Relaxed crystal structures

Cd(SCN)2 (C2/m), relaxed in r2SCAN:
{"group": "C2/m", "cell": {"a": 11.054, "b": 4.022, "c": 6.525, "beta": 106.49}, "sites": [["Cd", "2a", 0, 0, 0], ["S", "4i", 0.623, 0, 0.2759], ["C", "4i", 0.7576, 0, 0.2163], ["N", "4i", 0.8545, 0, 0.1785]]}

CdZn(SCN)4 (C2), relaxed in r2SCAN:
{"group": "C2", "cell": {"a": 7.832, "b": 13.952, "c": 8.646, "beta": 115.82}, "sites": [["Cd", "2a", 0, 0, 0], ["Zn", "2b", 0, 0.7549, 0.5], ["N", "4c", 0.0924, 0.0847, 0.2319], ["C", "4c", 0.1757, 0.1166, 0.3694], ["S", "4c", 0.2879, 0.1614, 0.5624], ["N", "4c", 0.3691, 0.3279, 0.2908], ["C", "4c", 0.3066, 0.3557, 0.1494], ["S", "4c", 0.2146, 0.394, -0.0486]]}

CdBe(SCN)4 (C2), relaxed in r2SCAN:
{"group": "C2", "cell": {"a": 7.917, "b": 13.408, "c": 8.087, "beta": 107.79}, "sites": [["Cd", "2a", 0, 0, 0], ["Be", "2b", 0, 0.736, 0.5], ["N", "4c", 0.1102, 0.0825, 0.2371], ["C", "4c", 0.1935, 0.1076, 0.3764], ["S", "4c", 0.3059, 0.1441, 0.5714], ["N", "4c", 0.4038, 0.2991, 0.3231], ["C", "4c", 0.3366, 0.337, 0.1892], ["S", "4c", 0.238, 0.3879, 0.0022]]}

MgCd(SCN)4 (P21), relaxed in r2SCAN:
{"group": "P2_1", "cell": {"a": 7.332, "b": 14.089, "c": 8.495, "beta": 111.68}, "sites": [["Cd", "2a", 0.1624, 0, 0.468], ["Mg", "2a", 0.3845, 0.75, 0.0383], ["N", "2a", 0.2212, 0.796, 0.8058], ["C", "2a", 0.1281, 0.8159, 0.6654], ["S", "2a", -0.0048, 0.8406, 0.4688], ["N", "2a", 0.4312, 0.8442, 0.2258], ["C", "2a", 0.4645, 0.8959, 0.3406], ["S", "2a", 0.5197, 0.9669, 0.5033], ["N", "2a", 0.0123, 0.5573, 0.7781], ["C", "2a", 0.1048, 0.5791, 0.9175], ["S", "2a", 0.2305, 0.6085, 0.1137], ["N", "2a", 0.8094, 0.5929, 0.3219], ["C", "2a", 0.7639, 0.6378, 0.1977], ["S", "2a", 0.7043, 0.7006, 0.0245]]}

NaCd(SCN)3 (P63/m), relaxed in r2SCAN:
{"group": "P6_3/m", "cell": {"a": 9.168, "c": 7.229}, "sites": [["Na", "2b", 0, 0, 0], ["Cd", "2c", "1/3", "2/3", 0.25], ["N", "6h", 0.3401, 0.4421, 0.25], ["C", "6h", 0.3191, 0.305, 0.25], ["S", "6h", 0.2918, 0.1166, 0.25]]}

CdBe(SCN)4 (P21), relaxed in r2SCAN:
{"group": "P2_1", "cell": {"a": 7.02, "b": 13.806, "c": 7.76, "beta": 109.11}, "sites": [["Cd", "2a", 0.1677, 0, 0.4493], ["Be", "2a", 0.4031, 0.7583, 0.0281], ["C", "2a", 0.1285, 0.5953, 0.9385], ["C", "2a", 0.1708, 0.8085, 0.6714], ["C", "2a", 0.2493, 0.1339, 0.8188], ["C", "2a", 0.4873, 0.9027, 0.2971], ["N", "2a", 0.0382, 0.558, 0.8012], ["N", "2a", 0.1934, 0.0871, 0.6863], ["N", "2a", 0.267, 0.7921, 0.8223], ["N", "2a", 0.4571, 0.8434, 0.1841], ["S", "2a", 0.0342, 0.8279, 0.4604], ["S", "2a", 0.2502, 0.6474, 0.1321], ["S", "2a", 0.3239, 0.1984, 0.005], ["S", "2a", 0.4636, 0.4844, 0.5431]]}

MgCd(SCN)4 (Pc), relaxed in r2SCAN:
{"group": "Pn", "cell": {"a": 6.34, "b": 7.034, "c": 15.962, "beta": 95.69}, "sites": [["Cd", "2a", 0, 0.5128, 0.1198], ["Mg", "2a", 0.4634, 0.9967, 0.8943], ["N", "2a", 0.1226, 0.595, 0.247], ["C", "2a", 0.0978, 0.6254, 0.3174], ["S", "2a", 0.0676, 0.6643, 0.4164], ["N", "2a", 0.0741, 0.6711, 0.0115], ["C", "2a", 0.072, 0.7906, 0.9606], ["S", "2a", 0.0659, 0.957, 0.8893], ["N", "2a", 0.525, 0.9175, 0.7786], ["C", "2a", 0.543, 0.8832, 0.7081], ["S", "2a", 0.5673, 0.8428, 0.6087], ["N", "2a", 0.5662, 0.845, 0.9959], ["C", "2a", 0.5837, 0.7402, 0.0529], ["S", "2a", 0.6029, 0.5941, 0.1324]]}

Cd3Be(SCN)8 (P1), relaxed in r2SCAN:
{"group": "P1", "cell": {"a": 7.194, "b": 10.633, "c": 8.734, "alpha": 97.83, "beta": 100.36, "gamma": 82.87}, "sites": [["Cd", "1a", 0.1654, 0, 0.4544], ["Cd", "1a", 0.8644, 0.4932, 0.519], ["Cd", "1a", 0.6234, 0.1631, 0.9369], ["Be", "1a", 0.4145, 0.7289, -0.0087], ["N", "1a", 0.3549, 0.7642, 0.8111], ["C", "1a", 0.2922, 0.763, 0.6778], ["S", "1a", 0.2031, 0.7547, 0.4929], ["N", "1a", 0.4529, 0.8433, 0.1352], ["C", "1a", 0.4725, 0.9193, 0.2449], ["S", "1a", 0.4996, 1.027, 0.3964], ["N", "1a", 0.0284, 0.5496, 0.7414], ["C", "1a", 0.0938, 0.5847, 0.8702], ["S", "1a", 0.1849, 0.6344, 0.0494], ["N", "1a", 0.786, 0.5934, 0.3128], ["C", "1a", 0.7311, 0.5914, 0.1781], ["S", "1a", 0.661, 0.5893, -0.0105], ["N", "1a", 0.8012, 0.2667, 0.128], ["C", "1a", 0.9088, 0.2752, 0.245], ["S", "1a", 1.0609, 0.2893, 0.4084], ["N", "1a", 0.5946, 0.246, 0.7184], ["C", "1a", 0.571, 0.3317, 0.6437], ["S", "1a", 0.5255, 0.4485, 0.5349], ["N", "1a", 0.9692, -0.0292, 0.2366], ["C", "1a", 0.9023, -0.0416, 0.104], ["S", "1a", 0.8065, -0.0594, 0.919], ["N", "1a", 0.1433, 0.0842, 0.6902], ["C", "1a", 0.2056, 0.1216, 0.8191], ["S", "1a", 0.2871, 0.1753, 1]]}

NaCd(SCN)3 (P63/m), relaxed in r2SCAN:
{"group": "P6_3/m", "cell": {"a": 9.875, "c": 6.982}, "sites": [["Cd", "2b", 0, 0, 0], ["Na", "2c", "1/3", "2/3", 0.25], ["N", "6h", 0.3028, 0.4188, 0.25], ["C", "6h", 0.2809, 0.2915, 0.25], ["S", "6h", 0.2481, 0.1099, 0.25]]}

MgCd(SCN)4 (Pc), relaxed in r2SCAN:
{"group": "Pc", "cell": {"a": 6.677, "b": 6.871, "c": 14.914, "beta": 107.63}, "sites": [["Mg", "2a", 0, 0.0276, 0], ["Cd", "2a", 0.3915, 0.4813, 0.2836], ["C", "2a", 0.4076, 0.2566, 0.093], ["C", "2a", 0.6115, 0.1076, 0.8223], ["C", "2a", 0.8012, 0.3832, 0.4652], ["C", "2a", 0.9863, 0.2454, 0.1832], ["N", "2a", 0.46, 0.3288, 0.1674], ["N", "2a", 0.636, 0.4251, 0.4147], ["N", "2a", 0.7706, 0.0709, 0.879], ["N", "2a", 0.9536, 0.1656, 0.111], ["S", "2a", 0.0323, 0.3544, 0.2847], ["S", "2a", 0.0341, 0.3289, 0.5356], ["S", "2a", 0.3417, 0.1556, 0.9888], ["S", "2a", 0.3864, 0.155, 0.7442]]}

MgCd(SCN)4 (I-4), relaxed in r2SCAN:
{"group": "I-4", "cell": {"a": 11.356, "c": 4.334}, "sites": [["Cd", "2a", 0, 0, 0], ["Mg", "2c", 0, 0.5, 0.25], ["C", "8g", 0.0774, 0.27, 0.877], ["N", "8g", 0.0473, 0.3557, 0.0022], ["S", "8g", 0.1229, 0.1518, 0.6962]]}
